Relaxed structures from a DFT study of interstitial H in amorphous In-Ga-Zn oxide (In:Ga:Zn = 1:2:1)

They can include metastable forms and reference structures, such as a clean host or a free molecule. Learned potentials proposed many of the starting structures, and made any amorphous part.

A periodic cell (Ga36HIn18O99Zn18, charge +1), relaxed in HSE06:
172
Lattice="12.8074 0 0 0 12.8074 0 0 0 12.8074" pbc="T T T"
Ga 12.449 8.373 0.143
O 10.153 0.12 0.206
O 8.557 2.566 0.334
Zn 6.483 9.743 0.297
Ga 1.374 5.612 0.384
O 3.871 8.493 0.371
O 11.402 9.895 0.499
O 5.504 11.372 0.611
Ga 8.426 12.3 0.558
In 4.718 6.09 0.721
O 6.924 6.479 0.667
O 8.451 10.385 0.727
O 0.353 12.565 0.738
O 2.608 1.861 0.784
Ga 11.124 5.487 0.862
H 4.437 9.076 0.894
O 5.63 1.641 1.194
O 11.237 7.331 1.206
Zn 11.751 1.11 1.378
O 1.031 9.136 1.397
O 2.714 6.188 1.527
Ga 1.96 0.357 1.592
In 4.143 3.011 1.64
O 0.009 5.131 1.551
O 9.624 4.973 1.786
Ga 9.169 3.17 1.949
In 12.457 10.757 2.022
O 5.279 4.681 2.142
Zn 8.146 6.244 2.052
O 6.517 8.985 2.137
O 7.841 0.027 2.176
Ga 8.217 9.542 2.442
In 5.679 12.592 2.355
O 10.706 2.362 2.536
O 3.449 12.565 2.541
In 2.439 7.954 2.613
O 11.235 12.343 2.817
O 0.727 1.198 2.883
Ga 10.898 7.802 2.947
O 9.034 7.885 2.942
O 3.336 9.704 3.244
O 7.933 2.965 3.261
Zn 0.383 5.559 3.413
Zn 9.38 12.557 3.364
O 3.209 2.828 3.51
O 11.515 9.419 3.484
O 4.516 7.135 3.589
O 0.966 11.459 3.59
Ga 5.539 5.524 3.716
O 8.966 10.589 3.776
Ga 2.788 11.375 3.809
Ga 1.446 2.522 3.929
O 7.376 5.792 3.883
In 5.238 9.124 3.917
O 6.176 11.042 3.907
O 0.171 3.801 4.138
O 11.644 6.608 4.144
Ga 12.517 12.758 4.107
Ga 11.341 2.944 4.153
O 5.768 0.992 4.312
O 1.648 6.808 4.333
Ga 7.458 1.713 4.532
Zn 8.26 4.258 4.718
Zn 8.178 7.277 4.843
O 8.878 0.647 5.022
O 10.186 4.138 5.007
Ga 10.725 10.058 5.021
O 11.809 1.396 5.052
Zn 3.375 6.259 5.103
In 3.983 1.836 5.2
O 4.676 4.808 5.151
O 6.944 8.676 5.202
Ga 7.728 10.405 5.191
O 3.612 12.291 5.239
Zn 5.493 12.054 5.428
O 1.863 1.779 5.562
Ga 10.852 5.725 5.603
O 11.701 11.555 5.592
O 7.176 3.056 5.857
O 1.467 9.382 5.908
O 4.505 9.444 6.036
O 9.573 6.928 6.108
In 0.417 7.533 6.057
O 9.262 9.82 6.156
O 11.645 8.93 6.367
In 10.519 0.618 6.524
O 6.957 11.467 6.466
O 12.3 5.688 6.697
Ga 0.153 10.503 6.738
O 3.89 7.047 6.838
O 1.319 11.954 6.847
O 6.794 6.128 6.939
Ga 2.942 8.773 6.926
Ga 1.005 0.944 6.957
O 4.481 2.572 7.036
In 5.644 4.347 6.99
In 5.911 8.051 7.024
Zn 3.202 11.579 6.985
Ga 9.805 8.427 7.256
Zn 7.761 2.409 7.584
O 9.697 2.286 7.654
O 12.188 1.039 7.769
O 1.63 7.561 7.853
O 9.6 12.178 7.94
O 1.849 4.774 8.017
Ga 7.799 11.99 7.958
Zn 3.017 3.26 8.185
O 8.007 8.044 8.2
O 4.631 12.203 8.23
Ga 0.093 5.026 8.345
Ga 3.027 6.214 8.32
O 3.066 10.061 8.293
O 1.962 1.607 8.384
Ga 7.964 6.063 8.402
O 7.276 4.044 8.535
O 0.061 10.186 8.637
O 4.457 4.961 8.665
O 9.758 5.638 8.698
O 7.44 0.849 8.768
Zn 10.221 3.748 8.788
O 5.362 8.764 8.877
O 10.325 8.736 8.993
Zn 9.477 0.978 9.145
Ga 4.999 10.574 9.059
O 7.024 11.004 9.373
In 3.528 0.727 9.456
Zn 12.795 1.583 9.482
O 12.133 3.614 9.463
O 12.463 6.294 9.542
Ga 1.709 10.51 9.469
In 8.164 9.273 9.925
Ga 11.526 9.907 9.935
O 3.04 6.851 10.076
O 2.105 12.139 10.119
O 3.533 2.782 10.16
Zn 6.603 0.032 10.344
O 7.599 5.849 10.327
In 10.573 6.859 10.281
In 1.074 7.525 10.283
Ga 7.684 3.986 10.352
O 9.251 3.101 10.463
O 10.645 0.886 10.59
In 4.671 4.495 10.706
In 4.482 8.236 10.775
O 4.477 10.366 10.838
O 9.863 10.627 10.791
O 1.859 9.343 10.876
O 4.84 0.357 11.044
O 12.403 11.396 11.028
O 11.901 8.461 11.076
O 0.812 1.402 11.197
O 6.364 3.282 11.398
Ga 12.113 3.993 11.35
O 9.038 7.863 11.434
O 6.62 8.739 11.449
O 5.243 6.389 11.519
Ga 10.8 12.098 11.494
Ga 1.049 12.418 11.687
In 2.271 2.755 11.801
O 1.049 4.413 11.802
O 11.023 5.417 11.833
Ga 7.238 6.975 11.759
Ga 9.908 2.059 11.905
O 7.569 0.396 11.982
Ga 4.309 11.751 12.077
O 0.918 7.159 12.365
Zn 9.795 9.362 12.446
O 11.433 2.791 12.595
O 3.749 4.24 12.643
Ga 6.818 1.991 12.682
Zn 2.264 9.708 12.742
O 2.571 11.694 12.744

A periodic cell (Ga36HIn18O99Zn18, charge -1), relaxed in r2SCAN:
172
Lattice="12.8074 0 0 0 12.8074 0 0 0 12.8074" pbc="T T T"
O 10.149 0.149 0.07
Ga 12.43 8.458 0.082
Zn 9.531 9.227 0.221
O 8.584 2.661 0.34
O 3.983 8.403 0.317
O 11.336 10.001 0.345
Ga 8.358 12.468 0.306
Ga 1.348 5.611 0.413
Zn 5.725 9.313 0.633
O 5.551 11.313 0.644
In 4.666 6.172 0.712
O 6.928 6.485 0.709
O 0.358 12.617 0.726
O 2.622 1.835 0.753
Ga 11.107 5.567 0.888
O 5.655 1.652 1.161
O 11.243 7.413 1.226
Zn 11.781 1.193 1.302
O 1.021 9.203 1.337
Ga 1.972 0.354 1.616
In 4.145 3.011 1.617
O 12.777 5.146 1.587
O 2.653 6.166 1.603
O 9.637 5.04 1.849
Ga 9.223 3.227 1.946
In 12.405 10.794 1.945
O 7.859 12.681 2.016
O 5.261 4.703 2.1
Zn 8.119 6.278 2.124
O 6.599 8.909 2.292
Ga 8.412 9.325 2.296
In 5.704 12.559 2.41
O 10.788 2.442 2.5
In 2.449 8.001 2.578
O 3.448 12.576 2.592
O 11.222 12.412 2.738
O 0.748 1.236 2.886
Ga 10.916 7.786 3.014
O 7.988 2.957 3.247
O 9.08 7.699 3.224
O 3.335 9.717 3.312
Zn 9.349 12.469 3.255
Zn 0.43 5.606 3.423
O 11.526 9.445 3.434
O 3.256 2.834 3.505
O 0.936 11.476 3.547
O 4.49 7.129 3.566
Ga 5.498 5.5 3.699
O 8.985 10.53 3.761
Ga 1.496 2.56 3.927
O 7.321 5.747 3.93
In 5.266 9.077 3.927
Ga 2.749 11.386 3.851
O 6.124 11.043 3.997
Ga 11.392 2.998 4.138
Ga 12.49 12.784 4.071
O 5.779 1.055 4.164
O 0.226 3.851 4.157
O 11.717 6.645 4.237
O 1.662 6.855 4.352
Ga 7.451 1.698 4.506
Zn 8.299 4.248 4.699
O 8.884 0.613 4.918
O 11.845 1.448 5.047
O 10.218 4.169 5.012
Zn 8.126 7.208 4.958
Ga 10.662 10.083 4.962
Zn 3.369 6.312 5.114
Ga 7.718 10.415 5.132
In 4.043 1.732 5.179
O 4.648 4.858 5.176
O 6.934 8.663 5.281
O 3.569 12.303 5.299
O 11.615 11.614 5.509
O 1.897 1.858 5.574
Ga 10.855 5.755 5.665
Zn 5.232 11.492 5.728
O 7.197 3.062 5.834
O 1.516 9.417 5.903
In 0.421 7.568 6.062
O 4.559 9.562 6.085
O 9.558 6.92 6.209
O 9.244 9.827 6.173
O 11.691 9.026 6.282
In 10.488 0.621 6.454
O 6.964 11.438 6.47
Ga 0.122 10.521 6.672
O 1.184 12.045 6.674
O 12.308 5.714 6.755
O 3.89 7.153 6.826
Ga 0.934 1.05 6.921
O 4.542 2.567 7.001
In 5.685 4.369 6.963
O 6.845 6.192 6.98
Ga 2.962 8.862 6.956
In 5.964 8.115 7.125
Zn 3.006 11.828 7.139
Ga 9.716 8.457 7.308
O 9.666 2.291 7.607
Zn 7.725 2.417 7.579
O 12.143 1.108 7.766
O 1.632 7.595 7.917
O 9.585 12.198 7.889
O 1.848 4.756 7.975
Ga 7.79 11.976 7.953
Zn 3.03 3.237 8.079
O 4.618 12.253 8.228
O 2.057 1.539 8.287
Ga 3.017 6.225 8.285
O 3.028 10.18 8.278
Ga 0.09 4.977 8.372
O 8.02 8.155 8.37
O 7.274 4.069 8.539
Ga 8.008 6.133 8.452
O 4.46 4.993 8.575
O 0.114 10.236 8.591
O 7.426 0.862 8.726
O 9.78 5.616 8.71
Zn 10.195 3.734 8.75
O 10.592 8.511 8.877
O 5.223 8.779 8.916
Zn 9.467 0.974 9.117
Ga 4.953 10.615 9.091
O 6.95 11.062 9.385
In 3.538 0.78 9.517
O 12.09 3.558 9.466
Ga 1.703 10.497 9.541
Zn 12.561 1.49 9.577
O 12.486 6.14 9.68
Ga 11.552 9.845 9.811
O 3.497 2.851 10.124
O 3.048 6.684 10.113
In 8.14 9.484 10.239
O 2.177 12.122 10.159
Zn 6.57 0.111 10.312
In 10.566 6.882 10.301
In 1.093 7.462 10.302
O 9.222 3.057 10.428
Ga 7.682 4.026 10.355
O 7.706 5.893 10.369
O 9.999 10.696 10.416
O 10.733 0.858 10.5
In 4.572 4.603 10.662
In 4.405 8.24 10.854
O 2.034 9.254 10.861
O 4.491 10.43 10.871
O 12.017 8.471 11.012
O 12.523 11.383 11.017
O 4.849 0.423 11.115
O 0.846 1.392 11.15
Ga 12.054 4.029 11.334
O 6.313 3.437 11.408
Ga 10.859 12.001 11.421
O 5.294 6.372 11.503
O 9.068 7.962 11.515
O 6.517 8.729 11.576
Ga 1.1 12.428 11.711
O 7.633 0.746 11.793
In 2.239 2.789 11.791
O 0.983 4.422 11.83
Ga 7.243 7.01 11.798
Ga 9.877 1.997 11.863
O 10.941 5.423 11.871
Ga 4.347 11.777 12.13
O 8.127 10.836 12.234
O 0.898 7.165 12.406
O 11.422 2.744 12.54
H 7.206 10.65 12.484
O 3.66 4.291 12.643
Ga 6.807 2.178 12.679
Zn 2.406 9.653 12.77
O 2.599 11.678 12.798

A periodic cell (Ga36HIn18O99Zn18, charge -1), relaxed in HSE06:
172
Lattice="12.8074 0 0 0 12.8074 0 0 0 12.8074" pbc="T T T"
O 10.149 0.15 0.046
Ga 12.431 8.463 0.084
Zn 9.546 9.22 0.214
O 8.594 2.643 0.341
O 4 8.392 0.279
Ga 8.366 12.47 0.299
Ga 1.33 5.631 0.424
O 11.357 9.998 0.36
Zn 5.728 9.305 0.63
O 5.548 11.31 0.641
In 4.652 6.164 0.694
O 6.913 6.487 0.703
O 0.373 12.615 0.735
O 2.63 1.843 0.765
Ga 11.1 5.582 0.882
O 5.662 1.662 1.167
O 11.234 7.421 1.223
Zn 11.781 1.178 1.309
O 1.031 9.189 1.353
Ga 1.979 0.359 1.618
In 4.156 3.011 1.625
O 12.765 5.174 1.594
O 2.65 6.198 1.585
O 9.625 5.036 1.817
Ga 9.232 3.224 1.94
In 12.415 10.787 1.954
O 7.86 12.669 2.006
O 5.228 4.726 2.11
Zn 8.11 6.274 2.118
O 6.593 8.911 2.297
Ga 8.404 9.334 2.296
In 5.711 12.554 2.405
O 10.799 2.454 2.492
In 2.436 7.999 2.608
O 3.451 12.557 2.58
O 11.226 12.406 2.733
O 0.76 1.226 2.896
Ga 10.908 7.796 3.008
O 8.001 2.952 3.24
O 9.076 7.7 3.213
O 3.334 9.707 3.321
Zn 9.344 12.46 3.264
Zn 0.414 5.602 3.442
O 11.51 9.452 3.432
O 3.266 2.813 3.507
O 0.937 11.472 3.548
O 4.484 7.141 3.589
Ga 5.495 5.517 3.703
O 8.976 10.527 3.772
Ga 2.752 11.382 3.845
Ga 1.506 2.546 3.934
O 7.318 5.749 3.932
In 5.266 9.079 3.926
O 6.121 11.035 3.992
Ga 11.399 2.997 4.133
O 0.237 3.836 4.146
Ga 12.487 12.778 4.068
O 5.783 1.049 4.159
O 11.704 6.652 4.228
O 1.656 6.861 4.36
Ga 7.451 1.701 4.501
Zn 8.301 4.241 4.691
O 8.89 0.63 4.915
Zn 8.133 7.224 4.939
O 11.838 1.444 5.034
O 10.23 4.18 4.994
Ga 10.671 10.081 4.974
Zn 3.373 6.326 5.13
Ga 7.719 10.402 5.139
In 4.05 1.723 5.178
O 4.662 4.88 5.187
O 6.923 8.66 5.292
O 3.574 12.294 5.295
O 11.616 11.618 5.508
O 1.905 1.844 5.574
Ga 10.855 5.765 5.657
Zn 5.238 11.475 5.72
O 7.197 3.062 5.826
O 1.525 9.419 5.914
In 0.425 7.579 6.073
O 4.556 9.553 6.092
O 9.549 6.912 6.21
O 9.249 9.801 6.169
O 11.713 9.033 6.268
In 10.497 0.637 6.452
O 6.974 11.439 6.463
Ga 0.128 10.522 6.673
O 1.183 12.045 6.69
O 12.304 5.726 6.752
O 3.889 7.153 6.849
Ga 0.95 1.048 6.93
O 4.542 2.587 6.976
In 5.678 4.377 6.973
O 6.82 6.199 7.027
Ga 2.957 8.857 6.971
In 5.948 8.112 7.123
Zn 3.007 11.812 7.133
Ga 9.691 8.441 7.32
O 9.672 2.302 7.603
Zn 7.731 2.421 7.57
O 12.155 1.133 7.757
O 1.625 7.588 7.899
Ga 7.792 11.974 7.949
O 9.582 12.213 7.865
O 1.849 4.76 7.983
Zn 3.042 3.239 8.095
O 4.606 12.244 8.24
O 2.086 1.534 8.28
Ga 3.016 6.224 8.299
O 3.02 10.172 8.289
Ga 0.097 5 8.37
O 8.027 8.157 8.39
O 7.263 4.058 8.538
Ga 7.998 6.146 8.476
O 4.444 4.97 8.6
O 0.102 10.247 8.592
O 7.428 0.856 8.716
O 9.765 5.623 8.734
Zn 10.199 3.741 8.762
O 10.61 8.501 8.86
O 5.234 8.787 8.909
Zn 9.463 0.979 9.098
Ga 4.945 10.612 9.096
O 6.959 11.057 9.379
In 3.526 0.765 9.531
O 12.096 3.585 9.469
Ga 1.688 10.504 9.541
Zn 12.557 1.506 9.581
O 12.499 6.161 9.676
Ga 11.545 9.837 9.806
O 3.497 2.829 10.149
O 3.043 6.742 10.098
In 8.13 9.485 10.25
O 2.167 12.123 10.159
Zn 6.575 0.109 10.306
Ga 7.684 4.017 10.345
In 10.578 6.891 10.297
In 1.091 7.479 10.309
O 9.221 3.057 10.429
O 7.683 5.878 10.373
O 9.995 10.69 10.409
O 10.726 0.865 10.484
In 4.598 4.559 10.675
In 4.433 8.227 10.846
O 1.974 9.277 10.872
O 4.481 10.407 10.87
O 12 8.473 11.015
O 12.514 11.4 11.017
O 4.846 0.391 11.101
O 0.864 1.393 11.148
Ga 12.066 4.041 11.338
O 6.328 3.42 11.405
Ga 10.852 12.012 11.391
O 5.28 6.348 11.495
O 9.065 7.955 11.498
O 6.523 8.712 11.561
Ga 1.099 12.427 11.715
O 7.624 0.741 11.797
In 2.24 2.79 11.809
Ga 7.242 7 11.796
Ga 9.886 2.002 11.856
O 0.99 4.419 11.859
O 10.959 5.435 11.866
Ga 4.343 11.759 12.126
O 8.111 10.845 12.23
O 0.882 7.169 12.399
O 11.428 2.745 12.519
H 7.191 10.681 12.489
O 3.684 4.273 12.646
Ga 6.816 2.171 12.684
Zn 2.412 9.639 12.769
O 2.601 11.672 12.787
